Relaxed structures: amorphous SiO2/HfO2 with an oxide layer of 50% Sr and 50% Th

Each slab has the added oxide between SiO2 below and HfO2 above. Learned potentials melted, quenched and relaxed it. DFT then relaxed only its middle, for up to 12 steps.

A slab (Hf24O108Si24Sr4Th4), relaxed in r2SCAN:
164
Lattice="10.5 0 0 0 10.5 0 0 0 30" pbc="T T F"
O 2.17 0.05 5.532
O 9.89 1.242 5.491
O 4.675 0.869 5.557
O 7.197 1.579 5.734
O 4.207 8.718 5.893
O 5.341 3.475 6.012
Si 0.76 0.581 6.184
Si 3.661 10.243 6.162
Si 5.706 1.906 6.277
O 4.379 6.017 6.271
O 2.787 3.875 6.373
Si 8.631 1.666 6.484
Si 4.265 4.461 6.726
Si 4.683 7.5 6.884
O 0.191 9.733 6.891
O 0.354 4.46 7.042
O 1.183 1.843 7.109
O 8.65 3.185 7.073
O 6.298 7.531 7.145
Si 1.56 3.396 7.321
O 8.454 5.859 7.448
O 8.646 0.603 7.727
Si 9.352 4.511 7.677
O 3.704 10.429 7.787
O 5.608 1.663 7.894
Si 7.62 7.162 8.032
O 8.622 8.437 8.029
Si 9.533 9.768 8.034
O 3.813 7.754 8.24
O 4.452 4.374 8.35
Si 4.726 0.668 8.817
O 2.054 3.38 8.866
O 9.582 4.357 9.273
O 1.539 7.645 9.406
Si 3.091 7.14 9.532
O 10.241 9.757 9.491
Si 3.435 3.887 9.569
O 7.245 6.937 9.648
O 4.03 1.898 9.69
O 5.331 10.047 9.79
O 3.082 5.597 9.868
Si 1.105 9.061 10.078
O 2.315 10.021 10.172
Si 9.691 4.455 10.848
O 3.92 7.867 10.801
O 10.358 5.909 11.103
Si 4.83 9.233 11.096
O 3.245 3.67 11.217
Si 7.208 7.39 11.213
O 8.177 4.346 11.413
Sr 2.422 1.36 11.46
O 0.036 3.327 11.649
O 0.622 8.536 11.603
O 6.291 8.645 11.565
O 8.682 7.804 11.8
O 5.626 3.798 11.979
Si 10.205 7.242 11.956
O 6.635 6.238 12.241
Si 6.922 4.64 12.357
O 4.213 9.985 12.374
Si 4.106 3.729 12.598
O 0.635 1.262 13.143
Sr 3.186 7.204 13.126
Si 10.456 2.698 13.188
Sr 9.287 10.132 13.299
O 3.727 2.356 13.406
O 0.158 6.893 13.444
O 8.891 2.336 13.526
O 3.731 4.906 13.617
O 6.463 1.621 13.856
O 7.262 4.302 13.929
Si 7.521 2.683 14.347
O 0.522 3.755 14.285
Th 4.696 0.34 14.606
O 7.633 8.963 14.607
Si 0.438 7.333 15.012
O 0.372 8.949 15.024
O 4.337 8.573 15.067
O 2.51 0.795 15.342
O 2 6.893 15.26
Sr 6.843 6.752 15.363
Th 2.64 3.121 15.528
O 9.933 6.396 15.844
O 7.84 2.779 15.933
O 9.183 0.124 15.975
Si 7.822 9.729 16.012
O 6.504 0.197 16.24
O 4.629 2.218 16.19
Hf 0.765 0.155 16.316
Th 9.757 4.172 16.408
O 0.64 2.201 16.487
O 4.817 6.184 16.541
Hf 3.454 7.5 16.49
O 1.824 4.716 17.068
O 7.702 5.285 17.112
O 2.169 9.265 17.134
O 7.641 8.636 17.236
Th 6.343 2.005 17.7
O 0.23 10.392 18.439
O 5.132 3.893 18.535
O 5.182 0.09 18.617
O 10.315 4.201 18.59
O 2.876 7.16 18.584
Hf 6.59 5.346 18.685
O 0.26 7.192 18.735
Hf 1.442 5.483 18.847
O 5.759 7.312 18.837
Hf 1.494 8.825 18.943
Hf 6.7 9.219 18.947
O 7.831 0.522 18.963
O 7.645 3.425 19.132
O 3.012 1.989 19.831
Hf 9.478 0.173 20.029
O 8.126 5.785 20.001
Hf 9.233 3.855 20.207
O 2.864 5.174 20.174
Hf 4.271 7.24 20.2
O 8.245 8.828 20.164
O 2.983 9.156 20.207
Hf 4.104 0.398 20.27
Hf 4.135 3.601 20.251
Hf 9.442 7.223 20.303
O 10.089 2.011 20.58
O 5.426 1.977 20.749
O 0.148 5.489 20.738
O 5.38 5.502 20.694
O 0.222 9.008 20.693
O 5.458 8.986 20.724
O 4.217 0.249 22.357
O 9.467 0.247 22.35
O 4.226 3.742 22.356
O 9.477 3.736 22.352
O 9.471 7.246 22.352
O 4.219 7.251 22.36
O 1.504 3.744 22.544
O 6.754 3.744 22.544
O 1.495 0.247 22.551
O 6.745 0.245 22.552
O 1.497 7.246 22.551
O 6.746 7.247 22.553
Hf 0.383 1.996 22.836
Hf 5.633 1.996 22.839
Hf 0.388 5.492 22.835
Hf 5.637 5.493 22.84
Hf 0.382 8.997 22.837
Hf 5.63 8.997 22.845
Hf 2.966 0.247 23.941
Hf 8.218 0.245 23.937
Hf 2.97 3.744 23.938
Hf 8.221 3.741 23.935
Hf 2.968 7.246 23.942
Hf 8.221 7.244 23.937
O 4.261 1.996 24.313
O 9.511 1.991 24.31
O 4.264 5.495 24.309
O 9.515 5.49 24.303
O 4.259 9.001 24.317
O 9.511 8.996 24.307
O 1.818 1.999 24.366
O 7.071 1.997 24.365
O 1.824 5.493 24.364
O 7.076 5.492 24.365
O 1.819 8.996 24.364
O 7.071 8.995 24.367

A slab (Hf24O108Si24Sr4Th4), relaxed in r2SCAN:
164
Lattice="10.5 0 0 0 10.5 0 0 0 30" pbc="T T F"
O 2.688 8.373 5.492
O 5.634 8.903 5.531
O 8.114 7.74 5.589
O 8.917 5.226 5.824
O 0.233 7.231 5.813
O 9.83 2.774 6.036
O 7.098 3.295 6.24
O 2.514 5.866 6.162
Si 4.132 8.754 6.194
O 1.936 1.716 6.312
Si 9.237 6.753 6.252
Si 1.753 7.309 6.339
Si 7.04 8.724 6.336
O 4.581 2.198 6.501
Si 8.638 3.799 6.537
O 4.945 4.82 6.482
O 7.721 10.191 6.555
O 3.812 10.216 6.801
O 10.269 0.332 6.908
Si 0.407 1.832 6.863
Si 5.612 3.394 6.905
Si 3.354 1.25 7.013
Si 3.883 5.871 7.057
O 4.424 7.41 7.082
Si 8.854 0.055 7.667
O 9.16 6.843 7.875
O 6.888 8.104 7.857
O 1.863 7.658 7.959
O 8.757 3.938 8.164
O 0.353 2.418 8.402
O 8.46 1.379 8.517
O 5.71 3.415 8.51
O 3.043 1.366 8.581
O 3.432 5.638 8.612
Si 8.254 7.881 8.729
O 9.001 9.326 8.712
Si 9.342 2.672 8.995
Si 2.546 6.866 9.237
Si 5.41 3.541 10.063
Si 3.236 1.514 10.154
O 1.374 6.258 10.181
O 3.603 7.566 10.262
O 8.465 7.607 10.305
O 3.905 2.992 10.452
O 5.857 5.068 10.462
O 9.015 2.897 10.601
O 4.158 0.292 10.697
O 6.407 2.516 10.795
O 1.762 1.361 10.86
O 0.005 9.609 10.95
Si 9.468 8.408 11.374
Si 1.05 0.12 11.722
Si 7.718 2.843 11.677
Si 1.139 6.228 11.8
Si 3.848 7.278 11.863
Si 6.297 5.615 11.957
O 10.309 7.171 12.053
O 2.297 9.689 12.152
Si 3.874 10.11 12.167
O 7.399 4.41 12.319
O 4.762 6.029 12.407
O 4.556 8.635 12.392
O 0.9 4.827 12.506
O 2.41 6.959 12.522
O 8.491 9.079 12.467
O 7.084 6.897 12.57
O 7.773 1.903 12.941
O 0.473 0.843 13.015
O 4.256 0.658 13.285
Si 7.599 8.19 13.528
Sr 1.968 2.864 13.596
Sr 9.341 5.23 13.743
O 6.553 9.172 14.245
O 4.979 3.131 14.441
O 8.679 7.482 14.491
Th 6.141 1.161 14.583
O 10.325 2.937 14.968
Th 10.196 0.434 15.184
O 8.19 1.195 15.582
Sr 4.73 8.072 15.706
O 1.845 10.423 15.932
O 4.452 0.187 16.155
O 2.889 2.412 16.195
O 9.003 5.39 16.169
Hf 4.565 3.629 16.291
O 4.636 5.57 16.421
O 6.765 7.165 16.404
O 9.742 9.111 16.357
Si 3.025 0.816 16.595
Hf 8.717 7.39 16.586
O 6.278 2.613 16.721
Th 8.886 3.208 16.668
O 10.437 1.529 17.418
Sr 0.974 9.267 18.108
O 2.579 0.872 18.257
Th 6.106 5.966 18.273
O 10.066 7.096 18.275
O 4.937 8.008 18.392
O 4.911 3.842 18.454
O 10.274 4.119 18.493
O 2.306 7.311 18.526
O 7.618 3.957 18.582
O 2.276 4.148 18.63
O 7.676 7.903 18.565
O 5.12 0.595 18.718
O 7.625 0.625 18.676
Hf 1.082 2.463 18.8
Hf 6.24 2.293 18.967
Hf 1.031 5.814 19.011
Hf 6.257 9.449 19.091
O 9.966 9.412 19.958
O 10.08 2.219 20.143
Hf 3.684 4.115 20.139
O 4.715 5.908 20.076
Hf 8.972 7.591 20.106
Hf 3.578 7.692 20.071
Hf 3.65 0.579 20.166
Hf 8.899 0.561 20.212
Hf 8.882 4.165 20.17
O 2.258 2.283 20.533
O 4.807 2.382 20.462
O 10.13 5.844 20.485
O 7.598 5.87 20.469
O 2.346 9.421 20.487
O 4.858 9.354 20.526
O 7.54 2.407 20.624
O 2.273 5.845 20.646
O 7.53 9.36 20.672
O 3.431 0.609 22.26
O 8.681 0.611 22.259
O 3.426 4.119 22.257
O 8.678 4.111 22.26
O 3.433 7.611 22.257
O 8.681 7.614 22.257
O 0.908 7.614 22.449
O 0.905 0.613 22.455
O 6.155 0.612 22.451
O 0.902 4.112 22.455
O 6.152 4.113 22.454
O 6.157 7.614 22.456
Hf 2.018 2.363 22.744
Hf 7.269 2.363 22.743
Hf 2.02 5.864 22.741
Hf 7.268 5.863 22.743
Hf 2.024 9.364 22.743
Hf 7.273 9.363 22.744
Hf 4.689 0.611 23.841
Hf 9.936 0.61 23.843
Hf 4.681 4.113 23.841
Hf 9.932 4.111 23.843
Hf 4.686 7.612 23.843
Hf 9.938 7.612 23.839
O 3.392 2.368 24.212
O 8.641 2.363 24.216
O 3.389 5.866 24.218
O 8.642 5.866 24.214
O 3.397 9.362 24.217
O 8.647 9.364 24.217
O 0.581 2.361 24.27
O 5.832 2.361 24.266
O 0.582 5.863 24.264
O 5.831 5.861 24.267
O 0.588 9.361 24.266
O 5.838 9.364 24.269

A slab (Hf24O108Si24Sr4Th4), relaxed in r2SCAN:
164
Lattice="10.5 0 0 0 10.5 0 0 0 30" pbc="T T F"
O 8.064 9.692 5.464
O 6.904 7.275 5.705
O 8.141 2.042 5.905
O 1.685 6.778 5.975
O 9.667 7.594 5.98
O 1.143 9.414 5.969
O 4.306 6.373 6.101
Si 8.178 8.204 6.169
O 1.596 1.596 6.283
O 2.412 4.269 6.343
Si 8.206 0.493 6.459
Si 0.683 7.931 6.503
Si 2.838 5.842 6.629
O 10.346 3.455 6.658
Si 5.647 7.048 6.757
Si 0.858 0.258 6.851
Si 1.409 3.101 6.916
O 9.749 0.4 6.973
Si 8.802 3.103 6.982
O 8.108 4.556 7.157
O 5.395 8.51 7.487
O 6.993 0.261 7.554
O 7.948 8.412 7.79
O 6.148 6.028 7.906
O 0.767 7.976 8.133
O 2.857 6.079 8.223
Si 6.639 9.309 8.222
O 8.52 2.298 8.378
O 1.36 10.481 8.374
O 1.627 2.932 8.503
Si 7.375 5.182 8.474
Si 0.899 9.18 9.224
O 6.852 3.969 9.408
O 8.222 6.144 9.47
O 9.827 3.827 9.713
Si 2.905 5.457 9.668
Si 8.299 3.114 9.793
O 6.401 9.434 9.77
O 9.917 9.492 9.815
Si 0.854 3.372 9.889
O 1.631 4.798 10.284
O 4.232 5.393 10.429
O 1.845 8.699 10.438
O 1.166 2.191 10.919
O 5.888 1.244 10.956
Si 7.912 6.423 11.053
Si 6.461 10.229 11.21
Si 9.27 9.277 11.288
O 8.283 2.734 11.355
O 6.327 6.361 11.371
O 8.647 7.787 11.465
O 8.081 10.322 11.547
O 3.61 2.401 11.766
Si 5.226 5.257 11.782
O 5.744 3.743 11.921
O 8.54 5.296 11.977
Si 1.705 9.15 12.048
O 2.378 0.127 12.106
Si 2.202 1.711 12.096
Si 5.209 2.189 12.127
O 5.624 9.353 12.223
O 0.052 9.335 12.3
Si 8.72 3.797 12.575
O 10.364 3.85 12.638
O 4.363 5.7 13.046
O 2.318 8.161 13.082
O 5.486 1.429 13.492
O 1.559 2.134 13.538
O 2.04 4.746 13.828
Si 0.887 3.602 13.862
O 8.063 3.552 13.982
Sr 0.084 7.077 14.006
Si 3.641 4.889 14.287
Th 4.866 9.367 14.337
O 4.273 3.467 14.57
O 6.814 9.982 14.964
O 0.104 3.614 15.248
O 8.585 6.268 15.324
O 5.7 7.64 15.517
O 9.897 8.916 15.457
O 3.695 5.73 15.644
O 4.323 0.446 15.845
Sr 0.023 0.994 15.754
Th 5.794 2.173 15.751
Hf 8.599 4.434 15.96
O 1.21 6.875 16.004
O 1.935 9.932 16.275
O 8.12 2.159 16.371
O 6.541 4.484 16.366
Th 7.805 8.504 16.383
Hf 5.381 6.068 16.77
Sr 1.771 4.731 16.922
Hf 0.729 8.461 16.924
Hf 3.09 0.567 17.507
O 1.574 1.959 17.459
O 4.326 2.292 17.632
O 9.7 4.839 17.59
O 6.679 10.133 17.744
O 9.594 10.328 17.711
O 6.633 7.122 17.989
O 9.542 7.827 18.119
Hf 8.082 1.193 18.163
O 4.487 5.759 18.532
O 1.392 6.233 18.743
O 1.364 9.298 18.842
O 4.124 9.632 18.789
O 6.584 2.359 18.876
O 9.407 2.297 19.09
Hf 9.847 6.09 19.197
Hf 4.675 2.55 19.626
O 2.947 1.137 19.683
Th 1.036 2.443 19.662
O 7.989 5.676 19.733
Hf 9.837 9.458 19.655
Hf 6.05 9.693 19.655
O 2.952 3.884 19.811
Hf 6.085 6.144 19.8
O 8.027 10.259 19.887
Hf 2.405 5.787 20.303
Hf 2.655 9.513 20.286
Sr 8.006 3.466 20.508
O 0.232 4.56 20.526
O 0.319 0.473 20.624
O 5.325 0.786 20.612
O 5.527 4.26 20.579
O 3.05 7.636 20.575
O 10.285 7.709 20.6
O 5.717 7.91 20.576
O 1.506 2.507 22.24
O 6.762 2.504 22.248
O 1.511 6.003 22.239
O 6.762 5.997 22.244
O 1.506 9.5 22.239
O 6.756 9.506 22.246
O 4.232 2.503 22.433
O 9.482 2.507 22.444
O 4.234 6.003 22.441
O 9.483 6.006 22.436
O 4.23 9.506 22.442
O 9.476 9.503 22.431
Hf 0.092 0.753 22.72
Hf 5.347 0.755 22.731
Hf 0.097 4.257 22.725
Hf 5.349 4.252 22.727
Hf 0.096 7.757 22.721
Hf 5.345 7.754 22.728
Hf 2.759 2.502 23.824
Hf 8.01 2.504 23.834
Hf 2.759 6.002 23.827
Hf 8.012 6.003 23.829
Hf 2.756 9.503 23.826
Hf 8.01 9.502 23.828
O 9.155 0.749 24.248
O 1.459 0.753 24.192
O 6.713 0.757 24.207
O 3.903 4.249 24.247
O 1.461 4.258 24.202
O 6.713 4.253 24.206
O 1.463 7.755 24.196
O 6.715 7.753 24.198
O 9.157 7.756 24.249
O 3.901 0.758 24.252
O 9.156 4.258 24.253
O 3.904 7.752 24.252

A slab (Hf24O108Si24Sr4Th4), relaxed in r2SCAN:
164
Lattice="10.5 0 0 0 10.5 0 0 0 29" pbc="T T F"
O 3.106 8.949 5.216
O 0.48 10.253 5.246
O 5.95 8.423 5.368
O 4.925 0.256 5.697
O 8.492 9.428 5.804
O 8.967 1.576 5.946
Si 4.584 9.181 5.894
Si 1.683 9.349 5.94
O 7.892 6.78 6.043
Si 9.61 0.079 6.124
Si 7.364 8.308 6.212
O 0.907 7.991 6.333
O 6.48 2.259 6.46
O 8.209 4.13 6.636
O 10.202 5.732 6.755
Si 5.309 1.259 6.901
Si 8.014 2.541 6.868
Si 8.597 5.654 6.987
O 3.987 2.076 7.27
O 2.145 10.183 7.252
Si 0.682 6.831 7.411
O 4.511 8.769 7.489
O 10.131 0.107 7.681
O 2.105 6.207 7.783
O 7.072 8.589 7.795
Si 1.116 0.447 8.245
O 5.833 0.377 8.164
O 1.533 2.036 8.23
O 8.243 2.182 8.44
Si 5.747 9.278 8.434
Si 3.064 2.583 8.468
O 3.358 4.165 8.535
O 8.265 6.064 8.536
O 0.012 7.313 8.816
Si 2.675 5.5 9.103
Si 9.048 7.05 9.561
O 3.685 6.644 9.703
O 1.703 10.426 9.741
O 5.608 8.469 9.799
O 3.376 2.015 9.917
Si 7.977 1.827 9.975
O 8.357 8.428 9.976
O 8.85 0.502 10.251
O 6.429 1.558 10.289
O 1.722 5.136 10.414
Si 4.752 7.408 10.635
Si 2.931 0.659 10.665
O 4.414 10.445 10.702
O 8.375 3.028 10.997
O 9.422 6.336 10.973
Si 8.503 9.643 11.08
O 5.773 6.346 11.307
Si 5.774 0.562 11.386
Sr 1.268 7.837 11.431
O 6.996 9.957 11.741
O 3.986 8.187 11.827
O 3.648 3.943 11.873
Si 2.262 4.715 12.027
O 9.684 9.249 12.046
O 2.431 0.849 12.151
Si 8.844 3.028 12.54
Si 9.177 6.114 12.57
O 5.442 1.367 12.708
O 2.313 6.16 12.719
O 9.379 4.539 12.816
O 9.86 1.881 12.922
Si 6.076 6.118 12.861
O 7.653 6.527 13.107
O 1.515 3.818 13.204
O 5.867 4.606 13.362
O 10.171 6.957 13.477
Si 4.027 8.431 13.472
Th 3.597 2.47 13.608
Sr 0.672 10.266 13.646
O 7.777 2.932 13.831
O 5.098 7.034 13.837
O 2.431 8.475 13.784
O 4.754 9.646 14.166
Sr 6.852 0.444 14.627
Si 6.568 3.753 14.591
O 2.131 1.463 14.818
O 5.57 2.647 15.149
Th 0.085 2.749 15.076
Th 1.701 6.406 15.054
O 9.964 0.604 15.557
O 3.514 4.864 15.687
O 6.887 4.958 15.685
O 10.282 5.502 15.742
Th 8.736 7.161 15.699
O 7.426 8.918 15.719
O 0.249 8.393 15.874
Hf 4.969 6.233 15.995
O 3.482 7.485 15.973
Sr 3.354 9.898 16.309
O 9.02 3.4 16.628
O 1.409 3.619 16.553
Hf 10.207 9.945 17.156
O 5.916 7.449 17.296
O 5.369 10.495 17.507
O 1.484 0.258 17.561
O 8.377 0.361 17.625
O 1.648 5.899 17.647
O 5.073 5.093 17.74
O 8.844 8.381 17.706
Hf 3.033 4.227 17.805
O 8.683 5.868 17.77
Hf 6.953 9.25 17.838
Hf 7.316 4.249 17.949
Hf 10.412 4.484 17.859
O 3.643 2.369 18.276
O 6.586 2.52 18.606
O 1.324 3.34 18.928
O 8.939 3.451 19.023
O 3.616 7.868 19.042
Hf 5.102 1.187 19.096
Hf 1.759 1.407 19.184
Hf 5.264 6.692 19.206
O 0.261 8.199 19.244
Hf 8.466 1.528 19.252
Hf 1.861 7.003 19.325
Hf 8.991 7.15 19.354
O 10.328 0.639 19.547
O 6.979 7.965 19.472
O 6.886 0.168 19.716
O 3.368 5.333 19.663
O 6.867 5.297 19.665
O 10.437 5.636 19.697
O 3.384 0.276 19.757
O 1.661 1.387 21.35
O 5.162 1.387 21.354
O 8.663 1.388 21.354
O 1.664 6.639 21.359
O 5.163 6.635 21.357
O 8.666 6.639 21.356
O 1.666 4.112 21.549
O 5.166 9.358 21.548
O 5.165 4.109 21.55
O 8.666 4.112 21.554
O 1.666 9.36 21.552
O 8.664 9.36 21.55
Hf 3.416 5.226 21.839
Hf 6.915 5.224 21.838
Hf 10.415 5.227 21.841
Hf 3.417 10.473 21.834
Hf 6.916 10.475 21.837
Hf 10.414 10.475 21.835
Hf 1.665 2.637 22.936
Hf 5.164 2.636 22.94
Hf 8.665 2.637 22.939
Hf 1.664 7.889 22.944
Hf 5.165 7.888 22.94
Hf 8.664 7.888 22.941
O 3.414 1.341 23.305
O 6.916 1.341 23.311
O 10.415 1.342 23.307
O 3.416 6.592 23.312
O 6.915 6.592 23.31
O 10.414 6.593 23.315
O 3.415 3.783 23.364
O 6.914 3.782 23.366
O 10.418 3.782 23.363
O 3.416 9.034 23.364
O 6.913 9.033 23.365
O 10.414 9.036 23.363

A slab (Hf24O108Si24Sr4Th4), relaxed in r2SCAN:
164
Lattice="10.5 0 0 0 10.5 0 0 0 30" pbc="T T F"
O 5.563 3.87 5.47
O 8.309 4.967 5.484
O 2.836 3.386 5.704
O 0.028 6.51 5.744
O 0.514 9.245 5.859
O 0.252 3.848 5.967
O 1.137 1.319 6.162
Si 7.028 4.199 6.172
Si 9.777 5.136 6.206
Si 4.324 3.213 6.346
O 6.629 0.207 6.364
O 9.182 0.542 6.383
O 7.637 2.713 6.38
Si 1.472 2.885 6.441
O 4.456 1.588 6.475
O 4.326 9.26 6.523
Si 0.607 7.782 6.574
Si 0.201 0.11 6.695
Si 5.103 0.162 6.916
Si 7.81 1.194 6.88
O 2.194 7.564 6.892
O 6.644 5.121 7.467
Si 3.623 8.075 7.463
O 4.559 6.758 7.676
O 4.365 4.037 7.769
O 9.522 5.233 7.793
O 10.154 7.907 7.897
O 1.792 2.909 8.032
Si 5.218 5.362 8.235
O 0.399 10.289 8.316
O 5.194 0.178 8.524
O 7.838 1.337 8.482
O 3.38 8.829 8.888
Si 10.381 8.952 9.129
Si 9.444 4.778 9.323
Si 1.49 3.011 9.625
O 8.233 3.744 9.65
Si 4.411 9.848 9.718
Si 7.683 2.211 9.825
O 0.25 3.999 9.764
O 5.467 5.378 9.786
O 8.987 9.388 9.808
O 9.557 6.137 10.218
O 0.744 8.297 10.3
O 6.206 2.328 10.45
O 2.734 3.699 10.414
O 0.95 1.712 10.458
O 1.793 6.057 10.602
O 3.612 0.304 10.75
O 5.487 9.053 10.665
O 8.52 1.285 10.868
Si 0.403 6.806 10.889
Si 8.812 10.237 11.161
Si 5.586 5.585 11.364
Si 2.6 4.944 11.473
O 6.526 6.874 11.614
O 4.04 5.669 11.895
Si 6.375 8.477 11.911
Si 0.539 1.417 12.026
Si 5.893 2.687 12.04
O 7.761 9.363 12.017
O 10.192 10.397 12.088
O 4.282 2.422 12.232
O 6.193 4.319 12.151
Si 3.539 0.97 12.261
O 0.067 6.911 12.444
O 1.966 1.026 12.693
O 10.165 2.399 12.907
O 1.903 4.629 12.865
O 6.777 1.928 13.069
O 4.198 0.11 13.424
O 5.881 8.502 13.426
Sr 10.108 4.731 13.606
O 2.844 8.045 13.715
Th 0.684 8.585 13.879
Sr 8.411 1.314 14.489
Sr 3.433 5.541 14.515
Hf 4.332 8.987 14.528
O 9.877 7.406 15.107
O 1.02 9.916 15.538
O 4.729 7.258 15.7
O 10.455 4.646 15.937
O 7.889 3.045 16.085
O 2.058 6.708 16.073
O 10.169 1.473 16.286
O 3.808 9.598 16.517
O 5.554 1.406 16.608
Si 0.986 0.601 16.681
O 2.384 1.444 16.654
Hf 9.681 3.297 17.146
Sr 6.796 6.698 17.13
Th 10.469 6.662 17.137
Hf 3.33 7.779 17.179
Hf 6.566 2.839 17.556
Hf 3.991 0.889 17.658
O 5.748 4.626 17.686
O 8.741 7.954 17.896
O 8.901 5.05 18.048
O 0.908 10.367 18.134
O 0.727 3.021 18.309
O 4.822 7.424 18.483
O 1.752 7.76 18.481
O 8.208 2.647 18.839
O 4.925 2.447 18.903
O 4.726 10.296 19.287
O 8.458 10.229 19.397
O 2.231 4.965 19.451
O 2.654 1.305 19.724
O 7.163 6.525 19.707
Th 4.821 4.976 19.837
Hf 8.495 8.253 19.843
O 9.793 6.586 20.037
Hf 1.444 3.101 20.06
Hf 8.476 4.985 20.055
Hf 1.242 10.358 20.085
Hf 4.841 8.479 20.211
Hf 8.491 1.297 20.414
Th 1.526 6.79 20.517
O 0.084 1.4 20.569
Hf 4.688 1.496 20.671
O 3.81 6.75 20.711
O 6.734 4.125 20.811
O 10.388 8.938 20.814
O 2.942 9.157 20.839
O 6.587 1.437 20.901
O 3.466 3.344 20.941
O 10.207 3.997 20.85
O 6.684 8.836 20.866
O 1.467 0.014 22.474
O 4.972 0.011 22.473
O 8.47 0.015 22.474
O 1.476 5.264 22.487
O 4.975 5.263 22.487
O 8.478 5.268 22.493
O 1.471 2.737 22.678
O 4.974 2.736 22.675
O 8.473 2.741 22.682
O 1.476 7.984 22.671
O 4.974 7.982 22.671
O 8.475 7.987 22.679
Hf 3.223 3.852 22.967
Hf 6.723 3.855 22.972
Hf 10.224 3.855 22.974
Hf 3.224 9.101 22.953
Hf 6.723 9.1 22.957
Hf 10.225 9.102 22.955
Hf 1.47 1.262 24.061
Hf 4.972 1.262 24.06
Hf 8.471 1.262 24.063
Hf 1.477 6.518 24.069
Hf 4.974 6.516 24.07
Hf 8.477 6.519 24.075
O 3.227 5.221 24.442
O 6.725 5.221 24.447
O 3.222 10.469 24.425
O 6.72 10.468 24.43
O 10.219 10.468 24.43
O 3.221 2.41 24.491
O 6.72 2.409 24.494
O 10.221 2.409 24.496
O 10.232 5.222 24.45
O 3.225 7.666 24.489
O 6.723 7.664 24.491
O 10.229 7.665 24.489

A slab (Hf24O108Si24Sr4Th4), relaxed in r2SCAN:
164
Lattice="10.5 0 0 0 10.5 0 0 0 29" pbc="T T F"
O 8.124 0.929 5.01
O 9.106 3.44 5.21
O 7.974 6.078 5.153
O 7.489 8.835 5.227
O 5.513 0.102 5.323
O 0.269 1.223 5.282
Si 9.298 1.867 5.648
Si 7.098 10.354 5.671
O 2.879 0.58 5.822
O 4.642 2.486 5.914
Si 8.251 4.642 5.932
O 5.643 7.14 5.947
Si 7.268 7.373 5.907
O 6.774 4.021 6.132
O 1.047 9.253 6.086
Si 1.318 0.357 6.202
Si 4.408 0.924 6.206
O 4.247 4.987 6.169
O 2.831 7.26 6.266
Si 5.257 3.793 6.601
Si 4.265 6.544 6.589
Si 1.547 7.996 6.992
O 7.22 0.104 7.283
O 9.171 1.807 7.268
O 9.016 5.047 7.321
O 0.276 7.023 7.275
O 8.074 7.434 7.34
O 1.049 0.831 7.739
O 4.71 0.629 7.796
Si 9.333 6.546 7.895
O 5.75 8.758 8.1
O 5.366 3.629 8.213
O 4.401 6.579 8.211
Si 6.03 10.327 8.337
Si 10.263 1.562 8.42
O 2.059 8.61 8.4
O 2.837 3.448 8.773
Si 5.036 7.703 9.139
O 0.286 2.849 9.234
O 9.667 0.427 9.397
Si 4.32 3.541 9.43
O 1.219 5.412 9.435
O 9.311 6.661 9.514
Si 1.488 3.888 9.617
Si 2.548 9.387 9.71
O 6.127 0.164 9.901
O 3.319 0.268 10.029
O 6.069 6.952 10.083
O 3.809 8.341 10.087
O 4.67 2.29 10.4
Si 4.793 0.734 10.635
O 4.526 4.701 10.554
O 1.206 9.512 10.641
O 9.101 8.86 10.848
Si 10.046 10.158 10.78
Sr 2.071 6.725 11.098
Si 9.261 7.245 11.055
O 1.908 3.59 11.225
Si 6.396 7.017 11.666
O 7.937 6.647 11.793
O 10.032 0.701 11.973
O 6.1 8.533 12.019
Si 5.234 4.377 12.051
O 10.453 6.953 12.072
O 4.856 0.293 12.18
O 6.548 3.546 12.207
Sr 1.845 0.971 12.305
O 5.447 5.98 12.52
Si 2.348 4.055 12.751
O 3.956 3.772 12.943
Si 5.856 9.755 13.007
O 2.183 5.584 13.136
Sr 8.514 2.737 13.319
O 7.228 10.452 13.459
O 1.447 2.975 13.598
O 2.333 9.995 13.931
O 5.152 9.078 14.282
O 8.968 5.107 14.454
Th 0.337 6.473 14.815
Sr 4.221 5.734 15.146
Si 1.184 3.048 15.297
O 1.516 4.622 15.479
O 10.158 2.506 15.562
O 6.215 4.103 15.635
Th 7.421 9.456 15.566
Th 3.486 10.151 15.582
O 5.651 0.634 15.743
O 9.257 8.169 15.748
O 2.341 2.063 15.896
O 6.455 7.054 15.895
O 2.31 7.458 15.866
Hf 7.728 5.31 15.988
O 10.017 5.925 16.808
O 8.022 0.839 17.086
Th 5.95 2.248 17.239
O 8.043 3.642 17.492
O 0.778 0.798 17.638
O 3.928 0.867 17.631
O 4.266 6.204 17.624
O 4.253 8.782 17.605
Hf 9.6 2.093 17.664
O 4.012 3.497 17.679
O 0.719 3.386 17.835
O 7.587 8.747 17.799
O 7.633 6.208 17.892
Hf 2.572 7.5 17.858
Hf 9.379 7.498 17.909
O 0.714 8.451 17.883
Hf 2.392 2.151 18.094
Hf 5.914 7.348 18.094
O 2.22 5.915 19.033
O 6.024 0.71 19.125
Hf 4.172 4.784 19.204
Hf 0.694 10.03 19.235
O 9.421 0.77 19.314
Hf 0.585 4.74 19.302
Hf 7.729 4.73 19.302
Hf 4.216 10.122 19.261
Hf 7.734 10.165 19.268
O 9.557 6.028 19.417
O 6.002 3.488 19.541
O 2.414 0.718 19.6
O 5.876 5.968 19.559
O 2.562 8.69 19.633
O 9.389 3.423 19.703
O 2.46 3.47 19.748
O 5.877 8.701 19.708
O 9.401 8.752 19.684
O 0.694 4.582 21.36
O 4.191 4.59 21.358
O 7.69 4.591 21.361
O 0.691 9.832 21.357
O 4.19 9.839 21.353
O 7.691 9.839 21.355
O 7.695 2.065 21.549
O 0.691 7.306 21.542
O 0.693 2.056 21.551
O 4.192 2.064 21.554
O 4.192 7.312 21.555
O 7.691 7.313 21.554
Hf 2.441 3.177 21.843
Hf 5.943 3.181 21.839
Hf 9.445 3.179 21.842
Hf 2.44 8.426 21.835
Hf 5.941 8.429 21.841
Hf 9.442 8.428 21.836
Hf 0.691 0.588 22.942
Hf 4.19 0.591 22.939
Hf 7.692 0.595 22.938
Hf 0.691 5.843 22.94
Hf 4.191 5.841 22.944
Hf 7.691 5.844 22.945
O 2.444 4.548 23.314
O 5.939 4.55 23.313
O 9.442 4.55 23.313
O 2.44 9.796 23.307
O 5.938 9.801 23.31
O 9.44 9.798 23.309
O 2.439 1.738 23.371
O 5.944 1.741 23.363
O 9.442 1.74 23.368
O 2.436 6.991 23.366
O 5.942 6.992 23.372
O 9.445 6.993 23.365
